Relaxed surfaces of La15CuO24 (I4/m)

Miller indices refer to the conventional cell with roughly a = 11.7 Å, c = 9.5 Å. A slab's termination, or an adsorbate's site, needn't be the most stable one. Unless it was free, the lattice is the bulk crystal's, which may come from another functional.

A (111) slab (4 Cu, 60 La and 96 O atoms), relaxed in r2SCAN:
160
Lattice="15.2482 0 0 -5.9847 14.0247 0 0 0 28.0007" pbc="T T F"
O 6.783 0.53 8.201
O 7.661 7.367 8.242
O 9.401 3.687 8.295
O -0.489 7.842 8.45
O 13.782 1.085 8.543
O 0.891 4.072 8.666
O 1.995 11.168 8.692
O 9.533 11.406 8.734
O -1.962 11.504 8.764
O 3.588 5.433 8.95
La -1.326 13.839 8.914
La 9.286 5.95 8.981
La 7.355 2.655 9.106
La 8.189 9.417 9.067
La -5.711 13.708 9.112
La 1.319 6.353 9.186
La -1.122 3.308 9.346
La -2.376 7.127 9.346
La -0.019 10.095 9.346
O 2.324 0.837 9.368
Cu 10.675 3.088 9.415
O 11.589 4.731 9.354
La 5.608 6.514 9.37
O 10.442 8.343 9.409
La 2.934 3.178 9.471
La 2.254 13.269 9.458
O 9.736 1.46 9.634
La 3.862 10.071 9.568
La 11.959 0.112 9.773
O 5.052 2.094 9.767
O 7.236 4.969 9.791
La -3.771 10.619 9.805
O 2.094 8.55 9.908
O 5.893 8.894 9.889
O 4.548 12.258 9.971
O 0.096 12.799 10.33
O -1.012 5.586 10.384
O -2.055 9.057 10.49
O 11.93 2.534 10.691
O 7.938 13.374 10.762
O -0.104 2.546 11.316
O 9.595 6.049 11.303
O 7.454 2.545 11.444
O 8.382 9.619 11.358
O -4.323 12.595 11.353
O 1.829 6.136 11.506
O 5.464 6.45 11.731
O 3.185 3.007 11.817
O 0.281 10.038 11.799
La 11.542 4.795 11.943
O 3.884 9.931 11.992
O 2.491 13.351 11.96
O 11.455 0.133 12.149
La 1.714 1.039 12.206
La 9.46 1.543 12.212
La 5.336 1.907 12.18
La 1.97 8.43 12.197
La 7.556 5.048 12.346
La 6.187 8.774 12.31
La 9.966 8.115 12.355
La 8.708 11.836 12.406
La -0.119 5.146 12.54
La 0.342 12.363 12.547
La 13.374 1.495 12.64
O -3.908 10.351 12.563
Cu -3.071 12.015 12.591
O -2.239 13.663 12.592
O 12.226 6.972 12.726
La -1.674 9.041 12.732
La 4.479 12.157 12.674
La 3.654 5.186 12.844
O 9.805 3.73 13.007
O 6.536 10.993 13.227
O 15.1 0.106 13.269
O 7.881 7.424 13.255
O 5.521 3.836 13.417
O 13.265 3.858 13.382
O 0.011 7.503 13.488
O -1.756 11.409 13.795
O 6.098 0.381 13.903
O 1.526 4.655 14.098
O 3.395 7.651 14.206
O 1.628 11.557 14.512
O 2.103 1.2 14.584
O 9.608 1.178 14.619
O 7.772 4.929 14.731
O 9.007 11.636 14.745
O 10.352 8.067 14.773
O 13.068 1.305 14.993
La -2.015 13.874 15.157
La -2.84 6.903 15.327
La 3.313 10.02 15.269
O 4.662 12.089 15.275
La 9.499 3.541 15.361
O 3.879 5.398 15.408
Cu 4.71 7.046 15.41
O 5.548 8.709 15.437
La 1.297 6.698 15.454
La 1.758 13.914 15.46
La 8.18 7.224 15.595
La 6.922 10.946 15.646
La 10.701 10.286 15.691
La -5.916 14.013 15.655
La 2.288 3.129 15.82
La 13.412 3.493 15.789
La 5.91 3.997 15.795
La -0.331 10.631 15.804
O 11.417 4.903 15.852
O -0.851 5.709 16.04
O -2.245 9.13 16.009
La 11.33 0.241 16.057
O 4.439 2.029 16.183
O 1.358 9.023 16.202
O -3.825 12.611 16.27
O -0.19 12.925 16.495
O 0.17 2.491 16.557
O 5.962 6.466 16.648
O 8.505 9.442 16.642
O 7.728 2.49 16.685
O 7.293 13.012 16.698
O 8.949 5.686 17.238
O 10.942 2.502 17.31
O 3.695 10.003 17.511
O 2.652 13.475 17.617
O 1.544 6.262 17.67
O 12.34 6.802 18.029
O -4.253 10.166 18.112
O -0.455 10.511 18.093
O 0.388 0.067 18.209
O 2.572 2.942 18.234
La 10.914 4.924 18.228
La 5.41 8.441 18.195
O 13.136 3.576 18.366
La -2.223 8.99 18.433
La 4.69 1.858 18.53
La -0.614 5.792 18.543
O 11.284 0.305 18.647
Cu 12.198 1.948 18.585
O 5.301 4.199 18.633
O 6.446 10.718 18.592
La -3.968 12.547 18.631
La 8.747 1.728 18.654
La 1.658 8.965 18.655
La 4.016 11.933 18.655
La 0.321 12.708 18.815
La 0.269 2.381 18.894
La 7.351 5.353 18.889
La 8.699 9.643 18.934
La 7.602 13.111 19.02
La 2.966 5.222 19.087
O -1.948 13.628 19.051
O 3.601 7.556 19.237
O 6.733 0.964 19.335
O 7.355 7.654 19.266
O -0.356 7.892 19.308
O 9.09 3.951 19.457
O 2.129 11.218 19.551
O 13.471 1.349 19.705
O 0.841 4.506 19.8
O 9.227 11.693 19.759

A (111) slab (4 Cu, 60 La and 96 O atoms), relaxed in r2SCAN with the first 68 atoms held:
160
Lattice="15.2482 0 0 -5.9847 14.0247 0 0 0 28.5184" pbc="T T F"
O 4.868 12.002 12.045
O 13.088 1.303 12.1
O 7.895 4.982 12.101
O 10.145 8.296 12.14
La -2.009 13.924 12.228
O -2.051 9.115 12.258
La 9.599 3.418 12.414
O 5.461 8.661 12.436
La 3.293 10.159 12.384
La -4.09 10.511 12.393
La 1.212 6.746 12.549
La 7 10.912 12.485
La 0 0 12.682
La 7.624 0 12.682
La -2.992 7.012 12.682
Cu 4.632 7.012 12.682
La 8.052 7.279 12.815
La 2.263 3.113 12.878
O 3.802 5.364 12.928
La -0.335 10.607 12.95
La 13.353 3.514 12.97
La 5.971 3.866 12.979
La 11.273 0.101 13.135
O 11.314 4.91 13.106
O -0.881 5.728 13.223
O 4.395 2.022 13.319
O 1.369 9.043 13.262
O -3.824 12.722 13.263
O 0.156 2.416 13.6
O 7.759 2.353 13.601
O -0.37 12.91 13.739
O 7.217 12.858 13.756
O 5.822 6.618 14.058
O 7.699 9.345 14.13
O 3.204 13.668 14.389
O 11.065 2.37 14.461
O -3.975 10.103 14.779
O 3.686 10.156 14.762
O 1.484 6.573 14.918
O 9.129 6.636 14.918
O -2.756 6.967 15.2
O 2.521 3.26 15.295
O -0.521 10.292 15.255
O -5.714 13.971 15.256
O 5.574 4.079 15.413
La 5.615 8.888 15.383
La 10.917 5.123 15.539
La 3.535 5.475 15.548
O 13.086 3.625 15.591
La -0.624 5.876 15.64
La -4.01 12.406 15.569
La 8.836 1.71 15.704
La 4.632 1.976 15.837
Cu 12.256 1.976 15.837
La 1.639 8.989 15.837
La 9.264 8.989 15.837
La 0.427 2.243 15.969
La 3.903 12.102 16.033
O 11.426 0.328 16.082
La 7.289 5.571 16.105
La -0.256 12.503 16.125
La 7.61 12.855 16.134
La -2.336 9.09 16.29
O -2.295 13.899 16.261
O 6.743 0.693 16.378
O 8.993 4.007 16.417
O 3.8 7.686 16.418
O 6.035 11.011 16.474
O -1.72 5.65 8.181
O 7.422 2.803 8.644
O -4.295 12.824 8.58
O 2.038 6.282 8.673
O -0.054 2.548 8.806
O 9.552 6.261 8.814
O 0.205 10.061 8.929
O 11.387 0.341 9.068
O 3.347 2.876 9.075
O 2.566 13.166 9.116
La 11.656 5.156 9.2
O 5.579 6.329 9.204
La 1.867 8.43 9.229
La 1.719 1.159 9.275
La 9.261 1.431 9.324
La 5.416 1.955 9.328
La 0.035 4.864 9.261
La 9.013 11.895 9.498
La 7.608 5.026 9.603
Cu -3.01 12.123 9.647
La 4.673 12.186 9.649
O -2.064 13.694 9.573
La 0.508 12.276 9.663
La 13.266 1.647 9.783
La 9.87 8.218 9.789
O 3.727 9.97 9.83
O -4.032 10.484 9.815
La 3.625 5.105 9.938
La -1.644 8.999 9.909
O 6.783 10.86 9.916
La 5.632 8.442 9.954
O 9.881 3.57 10.13
O 11.946 7.244 10.246
O 8.869 13.994 10.187
O 13.223 3.913 10.59
O 0.151 7.691 10.56
O 7.758 7.76 10.562
O 5.592 3.781 10.674
O 6.199 0.389 10.916
O -1.762 11.504 10.908
O 1.541 4.696 11.252
O 3.452 7.476 11.317
O 1.993 1.116 11.634
O 9.584 1.037 11.657
O 1.488 11.651 11.716
O 9.099 11.59 11.758
O 1.804 11.424 16.761
O 9.415 11.363 16.803
O -0.354 7.873 16.884
O 7.304 7.951 16.861
O 13.436 1.513 17.201
O 0.099 4.293 17.266
O 10.688 8.6 17.602
O -2.583 11.51 17.61
O 11.295 5.208 17.844
O 3.665 5.076 17.928
O 9.13 1.228 17.956
O 1.489 1.298 17.958
O 4.941 1.745 18.273
O 2.034 9.019 18.332
O 7.007 5.419 18.389
La 11.255 0.547 18.564
La 13.262 3.884 18.58
O 4.12 12.153 18.603
La -2.701 14.015 18.61
La 7.017 0.77 18.73
La 3.622 7.342 18.736
O -0.313 12.53 18.703
O 7.176 13.043 18.689
La 9.279 3.963 18.916
O -2.281 9.32 18.946
La 10.395 10.738 18.855
La 6.23 10.828 18.869
Cu -1.336 10.891 18.872
La 1.89 11.118 19.021
La 11.471 7.034 19.19
La 7.626 7.558 19.195
La -0.079 7.83 19.244
La -0.227 0.559 19.289
O 11.309 2.66 19.315
La 5.232 3.833 19.319
La 1.605 4.124 19.257
O -1.708 6.113 19.444
O 8.337 9.847 19.403
O 5.501 8.648 19.45
O -4.551 12.953 19.59
O 7.336 2.728 19.704
O 1.694 6.441 19.712
O -0.398 2.707 19.846
O 9.465 6.186 19.874
O -0.05 10.189 19.939
O 3.359 3.338 20.337

A (101) slab (2 Cu, 30 La and 48 O atoms), relaxed in r2SCAN with the first 36 atoms held:
80
Lattice="9.6665 0 0 2.3601 9.3739 0 0 0 30.3317" pbc="T T F"
O 2.573 0.214 12.101
La 0 0 12.3
La 6.013 4.687 12.3
O 9.454 9.16 12.499
O 5.354 2.264 12.604
O 11.371 6.886 12.591
La 8.986 6.807 12.738
O 7.99 4.696 13.557
O 2.621 3.787 13.913
La 5.703 8.297 13.887
La 9.894 3.39 14.119
O 5.194 5.957 14.328
La 6.435 1.063 14.41
O 8.831 1.326 14.361
O 3.442 8.426 14.453
La 2.793 6.13 14.604
O 8.073 7.642 15.066
O 4.144 0.686 15.266
O 9.951 5.82 15.356
O 6.164 3.06 15.8
La 7.065 5.31 15.769
La 3.653 2.847 16.023
Cu 9.666 7.534 16.023
O 1.143 2.635 16.246
La 0.242 0.385 16.277
O 9.382 9.249 16.69
O 3.162 5.009 16.78
O 11.26 7.427 16.98
La 6.874 8.939 17.441
La 10.537 4.632 17.636
O 6.225 6.643 17.593
O 8.142 4.369 17.685
O 4.472 9.111 17.718
La 7.079 2.305 17.926
O 4.685 1.908 18.132
La 3.964 6.771 18.158
O 2.185 0.363 8.198
O 7.968 4.311 8.181
O 10.965 6.981 8.394
La 2.313 8.951 8.45
La 8.605 6.546 8.584
La 5.727 4.268 8.753
O 6.092 6.39 8.807
Cu 2.537 1.948 8.868
O 1.946 3.508 9.438
O 8.027 8.508 9.523
O 4.084 1.651 9.702
O 8.619 0.933 9.977
La 9.171 3.303 10.022
La 5.703 8.321 10.087
O 3.225 8.044 10.258
La 2.217 5.932 10.403
O 6.876 3.368 10.494
O 9.457 5.61 10.602
La 6.307 1.005 10.697
O 4.203 4.678 10.772
La 3.058 2.545 11.888
O 10.283 2.455 12.03
O 6.678 7.095 12.021
O 8.991 0.962 18.563
O 1.907 3.349 19.398
La 10.342 8.269 19.395
O 7.943 8.121 19.47
O 9.995 5.907 19.604
La 1.377 0.956 19.804
La 7.358 5.646 19.831
O 4.852 5.526 19.881
O 6.599 3.102 20.071
La 4.189 3.203 20.126
O 3.044 7.916 20.174
O 3.493 1.086 20.962
La 10.641 4.403 21.331
O 7.304 0.087 21.392
O 9.964 2.158 21.548
La 7.415 8.949 21.521
O 8.39 4.545 21.734
La 4.173 6.606 21.77
O 6.377 6.993 21.782
La 7.824 2.346 21.869
O 3.221 4.614 22.02

A (211) slab (3 Cu, 45 La and 72 O atoms), relaxed in r2SCAN with the first 62 atoms held:
120
Lattice="9.6665 0 0 2.5862 15.0273 0 0 0 31.064" pbc="T T F"
O 8.073 3.766 12.11
La 10.347 8.053 12.065
O 3.804 12.021 12.104
O 6.672 0.652 12.226
O 7.961 8.188 12.163
Cu 9.666 4.7 12.345
La 10.96 12.214 12.345
O 1.705 1.212 12.527
O 2.994 8.748 12.465
La 8.986 1.347 12.625
O 1.593 5.634 12.58
O 8.449 12.406 12.586
La 4.718 14.027 13.138
O 6.225 6.136 13.439
La 3.964 6.714 13.388
La 2.793 3.106 13.547
O 6.471 10.362 13.63
O 11.992 14.178 13.559
O 5.194 2.809 13.68
La 4.075 10.376 13.897
O 9.951 3.809 13.955
O 9.879 7.974 14.429
O 11.45 11.173 14.386
La 7.065 4.15 14.516
O 6.623 14.409 14.507
La 6.013 0.629 14.667
La 7.306 8.142 14.667
O 7.99 1.876 14.828
La 7.548 12.135 14.819
O 3.162 5.111 14.949
O 4.734 8.311 14.906
La 10.537 5.909 15.438
O 4.662 12.476 15.38
O 8.142 5.922 15.705
O 9.419 13.476 15.654
O 2.621 2.107 15.776
La 11.82 13.179 15.788
La 10.649 9.571 15.947
O 8.388 10.149 15.896
La 9.894 2.258 16.197
O 6.164 3.879 16.749
La 5.626 14.938 16.71
O 0.655 0.046 16.808
O 3.353 10.651 16.755
O 1.952 7.537 16.87
La 3.653 4.071 16.99
Cu 4.946 11.585 16.99
O 5.354 0.605 17.109
O 1.143 4.263 17.23
O 6.651 8.097 17.172
O 6.539 12.519 17.225
La 4.266 8.232 17.269
La 7.079 5.885 17.782
La 8.91 13.599 18.032
O 11.171 13.021 18.084
O 4.685 6.035 18.204
La 7.739 9.991 18.191
O 8.831 2.22 18.274
O 10.14 9.694 18.325
La 6.435 2.234 18.542
O 5.231 10.694 18.599
O 4.144 3.031 19.03
O 8.182 1.752 7.841
La 11.431 14.913 8.712
O 4 14.448 8.965
La 8.748 3.42 9.132
O 1.474 3.485 9.113
O 6.64 4.367 9.792
O 2.01 7.582 9.919
La 4.595 12.433 9.949
O 5.657 10.36 10.031
O 4.649 1.084 10.074
La 2.3 1.46 10.062
La 2.317 5.28 10.197
O 9.387 1.476 10.321
La 3.852 8.698 10.309
O 10.429 13.471 10.265
O 9.449 5.617 10.788
La 8.255 14.175 10.909
O 4.645 6.738 11.009
O 5.923 13.651 11.15
La 5.649 2.752 11.213
La 7.008 6.124 11.194
O 3.413 3.464 11.298
O 9.953 10.233 11.457
La 7.615 10.406 11.549
O 5.095 14.837 19.054
La 1.348 7.519 19.166
La 2.358 11.05 19.183
La 0.036 0.003 19.304
O 8.969 6.31 19.256
O 7.18 0.129 19.541
La 10.022 3.982 19.484
O 3.319 8.739 19.507
O 8.167 11.901 19.608
O 6.877 4.526 20.004
O 2.144 5.5 20.1
La 5.825 12.838 20.088
O 0.981 1.974 20.443
La 4.388 5.045 20.367
O 3.414 12.741 20.447
O 7.638 8.822 20.509
La 3.357 1.432 20.78
La 5.337 9.135 20.859
O 5.716 2.405 21.064
O 7.059 14.444 21.2
La 7.837 6.432 21.252
O 10.993 10.852 21.31
O 5.636 6.846 21.409
Cu 7.214 3.334 21.473
La 8.625 11.098 21.637
O 8.833 4.231 21.749
O 6.129 11.031 21.728
La 6.64 0.133 21.849
O 11.727 14.883 21.915
La 2.218 12.675 22.411
La 9.97 2.022 22.638
O 9.654 12.913 22.657
O 2.468 1.929 22.782
O 7.547 2.169 22.791

A (110) slab (2 Cu, 30 La and 48 O atoms), relaxed in r2SCAN with the first 38 atoms held:
80
Lattice="9.5528 0 0 4.7764 8.404 0 0 0 30.9427" pbc="T T F"
O 8.057 4.11 12.227
O 11.049 4.11 12.227
O 1.509 0.104 12.29
O 8.044 0.104 12.29
La 7.608 6.516 12.284
La 11.497 6.516 12.284
La 2.832 2.107 12.504
La 6.721 2.107 12.504
O 4.776 3.637 12.463
O 4.776 0.327 12.559
La 9.553 3.845 14.129
O 9.553 6.571 14.064
O 6.285 6.302 14.287
O 12.821 6.302 14.287
La 0 0 14.391
Cu 4.776 0 14.391
O 1.509 2.102 14.495
O 8.044 2.102 14.495
O 4.776 1.833 14.719
La 4.776 4.559 14.653
O 9.553 8.077 16.224
O 9.553 4.767 16.32
La 7.608 6.297 16.279
La 11.497 6.297 16.279
La 2.832 1.888 16.498
La 6.721 1.888 16.498
O 6.285 8.3 16.493
O 12.821 8.3 16.493
O 3.28 4.294 16.556
O 6.272 4.294 16.556
O 4.776 1.929 18.029
La 9.553 0.262 18.236
O 1.496 2.165 18.501
O 8.057 2.165 18.501
La 4.776 4.202 18.593
La 9.553 4.202 18.593
O 8.057 6.239 18.685
O 11.049 6.239 18.685
O 4.776 4.89 7.915
La 6.667 6.27 7.987
La 12.438 6.27 7.987
O 4.776 7.852 8.061
O 7.874 8.348 8.135
O 11.231 8.348 8.135
La 1.947 1.947 8.237
La 7.606 1.947 8.237
O 7.878 4.23 8.377
O 11.227 4.23 8.377
O 9.553 1.945 9.542
La 4.776 0.201 9.689
O 3.28 2.132 10.067
O 6.272 2.132 10.067
La 4.776 4.181 10.149
La 9.553 4.271 10.146
O 6.273 6.202 10.288
O 12.833 6.202 10.288
La 4.776 8.109 10.52
O 9.553 6.512 10.724
La 9.553 8.135 18.893
O 4.776 6.443 19.157
O 3.284 0.121 20.669
O 6.268 0.121 20.669
O 9.553 0.279 20.743
O 3.297 4.109 20.677
O 6.256 4.109 20.677
La 6.747 6.479 20.726
La 12.359 6.479 20.726
O 9.553 3.836 20.943
La 1.94 2.132 20.997
La 7.613 2.132 20.997
O 4.776 6.52 22.365
La 4.776 0.135 22.541
La 4.776 3.877 22.539
Cu 4.776 8.329 22.481
O 8.12 6.352 22.694
O 10.985 6.352 22.694
O 9.553 1.638 22.806
O 3.38 2.107 22.788
O 6.173 2.107 22.788
La 9.553 4.776 22.991
